Relaxed structures: P4/nmm WO3(001) on P-31m SrSb2O6(10-12)

2 cells of WO3(001) on 1 of SrSb2O6(10-12), with [100] along [1-210]; the film is strained by +0.0% and −0.3% in the plane and +0.8% along its normal. The learned potential PET-MAD placed the film on the substrate, for up to three pairs of terminations. DFT then relaxed up to 6 Å on each side of the interface, with the rest of the substrate held and the rest of the film rigid, and the same atoms of each slab alone.

The interface (120 O, 16 Sb, 8 Sr and 24 W atoms), relaxed in r2SCAN+rVV10:
168
Lattice="5.2861 0 0 0 10.603 0 0 0 56" pbc="T T F"
O 2.019 6.416 6.885
O 3.182 9.715 6.894
Sb 2.913 7.898 7.558
O 1.011 0.944 7.694
Sr 2.601 4.292 8.012
O 4.485 7.19 8.225
O 3.613 1.902 8.258
Sb 2.609 0.16 8.529
O 1.994 8.863 9
O 0.602 3.425 9.156
Sb 5.278 1.492 9.295
O 4.269 10.4 9.59
O 3.609 4.824 10.123
O 1.643 0.798 10.194
Sr 5.269 8.167 10.253
O 1.004 5.806 10.658
Sb 5.278 4.102 10.946
O 4.623 2.235 11.06
O 3.295 7.29 11.563
Sb 2.633 5.421 11.75
O 1.636 3.708 12.008
O 0.996 8.791 12.422
Sr 2.643 1.441 12.508
O 4.29 4.694 12.594
O 3.639 9.764 12.99
Sb 2.643 8.06 13.277
O 1.992 6.184 13.464
O 0.651 0.651 13.86
Sb 0 9.378 14.047
O 4.29 7.674 14.334
O 3.639 2.141 14.731
Sr 0 5.394 14.817
O 1.647 8.647 14.902
O 0.996 3.114 15.299
Sb 0 1.41 15.586
O 4.636 10.137 15.773
O 3.294 4.604 16.169
Sb 2.643 2.728 16.356
O 1.647 1.024 16.643
O 0.996 6.094 17.039
Sr 2.643 9.347 17.125
O 4.29 1.997 17.211
O 3.639 7.067 17.608
Sb 2.643 5.363 17.895
O 1.992 3.487 18.082
O 0.651 8.557 18.478
Sb 0 6.681 18.665
O 4.29 4.977 18.952
O 3.639 10.047 19.348
Sr 0 2.697 19.434
O 1.647 5.955 19.516
O 0.999 0.408 19.875
Sb 0 9.316 20.194
O 4.63 7.45 20.382
O 3.298 1.92 20.814
Sb 2.633 0.051 20.949
O 1.63 8.949 21.287
O 1.016 3.435 21.668
Sr 2.674 6.629 21.762
O 4.288 9.933 21.811
O 3.655 4.357 22.294
O 1.929 0.785 22.644
Sb 2.638 2.662 22.559
O 0.625 5.904 23.078
Sb 0.027 3.974 23.316
O 4.306 2.241 23.586
O 3.67 7.494 23.832
Sr 5.247 10.544 23.963
O 1.622 3.205 24.159
Sb 5.091 6.679 24.7
O 4.678 4.771 25.065
O 2.194 0.455 25.264
O 1.732 6.167 25.494
O 0.265 8.423 25.548
W 2.357 0.843 26.928
O 3.891 1.865 26.932
O 4.001 6.983 26.946
O 1.168 2.231 27.08
W 2.349 6.136 27.149
O 3.539 9.779 27.159
O 3.402 4.412 27.34
O 0.868 10.19 27.422
W 4.937 3.471 27.544
O 0.808 4.842 27.515
W 5.022 8.784 27.459
O 1.413 7.537 27.692
O 2.464 0.693 29.137
O 4.93 3.152 29.249
O 2.511 5.89 29.209
O 4.872 8.528 29.214
W 2.415 0.606 30.882
W 2.415 5.907 30.947
O 1.076 1.919 31.169
O 3.72 1.927 31.173
O 1.081 4.574 31.173
O 3.726 4.577 31.171
O 1.076 7.221 31.169
O 3.72 7.228 31.173
O 1.081 9.876 31.173
O 3.726 9.879 31.171
W 5.046 3.249 31.448
W 5.046 8.551 31.448
O 2.401 0.598 33.102
O 2.401 5.9 33.102
O 5.044 3.248 33.193
O 5.044 8.55 33.193
W 2.403 0.599 34.847
W 2.403 5.9 34.847
O 1.076 1.919 35.122
O 3.72 1.927 35.126
O 1.081 4.574 35.126
O 3.726 4.577 35.124
O 1.076 7.221 35.122
O 3.72 7.228 35.126
O 1.081 9.876 35.126
O 3.726 9.879 35.124
W 5.046 3.249 35.4
W 5.046 8.551 35.4
O 2.401 0.598 37.055
O 5.044 3.248 37.146
O 2.401 5.9 37.055
O 5.044 8.55 37.146
W 2.403 0.599 38.8
W 2.403 5.9 38.8
O 1.076 1.919 39.075
O 3.72 1.927 39.079
O 1.081 4.574 39.078
O 3.726 4.577 39.077
O 1.076 7.221 39.075
O 3.72 7.228 39.079
O 1.081 9.876 39.078
O 3.726 9.879 39.077
W 5.046 3.249 39.353
W 5.046 8.551 39.353
O 2.401 0.598 41.008
O 2.401 5.9 41.008
O 5.044 3.248 41.099
O 5.044 8.55 41.099
W 2.403 0.599 42.753
W 2.403 5.9 42.753
O 1.076 1.919 43.027
O 3.72 1.927 43.031
O 1.081 4.574 43.031
O 3.726 4.577 43.029
O 1.076 7.221 43.027
O 3.72 7.228 43.031
O 1.081 9.876 43.031
O 3.726 9.879 43.029
W 5.046 3.249 43.306
W 5.046 8.551 43.306
O 2.403 0.594 45.025
O 2.403 5.895 45.025
O 5.045 3.253 45.053
O 5.045 8.555 45.053
W 2.409 0.6 46.739
W 2.409 5.902 46.739
O 1.088 1.886 47.159
O 3.687 1.911 47.154
O 1.108 4.589 47.168
O 3.703 4.603 47.166
O 1.088 7.187 47.159
O 3.687 7.212 47.154
O 1.108 9.891 47.168
O 3.703 9.904 47.166
W 5.054 3.251 47.449
W 5.054 8.553 47.449
O 5.043 3.246 49.132
O 5.043 8.547 49.132

The strained slab of P4/nmm WO3(001) alone (72 O and 24 W atoms), relaxed in r2SCAN+rVV10:
96
Lattice="5.2861 0 0 0 10.603 0 0 0 38.4" pbc="T T F"
O 2.397 0.62 7.218
O 2.398 5.921 7.218
W 2.404 0.62 8.901
W 2.404 5.921 8.901
O 1.071 1.984 9.197
O 3.764 1.952 9.189
O 1.036 4.588 9.195
O 3.729 4.552 9.19
O 1.069 7.286 9.196
O 3.762 7.254 9.191
O 1.037 9.889 9.196
O 3.729 9.854 9.189
W 5.046 3.271 9.616
W 5.046 8.572 9.617
O 2.404 0.617 11.238
O 2.404 5.919 11.238
O 5.041 3.271 11.339
O 5.042 8.573 11.339
W 2.403 0.619 12.976
W 2.403 5.921 12.976
O 1.075 1.94 13.271
O 3.719 1.947 13.275
O 1.081 4.595 13.275
O 3.726 4.598 13.273
O 1.075 7.241 13.271
O 3.719 7.249 13.275
O 1.081 9.896 13.275
O 3.726 9.899 13.273
W 5.045 3.27 13.55
W 5.045 8.572 13.55
O 2.4 0.619 15.204
O 2.4 5.92 15.204
O 5.043 3.269 15.296
O 5.043 8.57 15.296
W 2.402 0.619 16.95
W 2.402 5.921 16.95
O 1.075 1.94 17.224
O 3.719 1.947 17.228
O 1.081 4.595 17.228
O 3.726 4.598 17.226
O 1.075 7.241 17.224
O 3.719 7.249 17.228
O 1.081 9.896 17.228
O 3.726 9.899 17.226
W 5.045 3.27 17.503
W 5.045 8.572 17.503
O 2.4 0.619 19.157
O 5.043 3.269 19.248
O 2.4 5.92 19.157
O 5.043 8.57 19.248
W 2.402 0.619 20.902
W 2.402 5.921 20.902
O 1.075 1.94 21.177
O 3.719 1.947 21.181
O 1.081 4.595 21.181
O 3.726 4.598 21.179
O 1.075 7.241 21.177
O 3.719 7.249 21.181
O 1.081 9.896 21.181
O 3.726 9.899 21.179
W 5.045 3.27 21.456
W 5.045 8.572 21.456
O 2.4 0.619 23.11
O 2.4 5.92 23.11
O 5.043 3.269 23.201
O 5.043 8.57 23.201
W 2.402 0.619 24.855
W 2.402 5.921 24.855
O 1.075 1.94 25.13
O 3.719 1.947 25.134
O 1.081 4.595 25.134
O 3.726 4.598 25.131
O 1.075 7.241 25.13
O 3.719 7.249 25.134
O 1.081 9.896 25.134
O 3.726 9.899 25.131
W 5.045 3.27 25.408
W 5.045 8.572 25.408
O 2.403 0.614 27.128
O 2.403 5.916 27.128
O 5.044 3.274 27.155
O 5.044 8.575 27.155
W 2.408 0.621 28.841
W 2.408 5.922 28.841
O 1.088 1.906 29.261
O 3.687 1.931 29.257
O 1.107 4.61 29.27
O 3.702 4.623 29.268
O 1.088 7.208 29.261
O 3.687 7.233 29.257
O 1.107 9.911 29.27
O 3.702 9.925 29.268
W 5.053 3.272 29.552
W 5.053 8.573 29.552
O 5.042 3.266 31.234
O 5.042 8.568 31.234
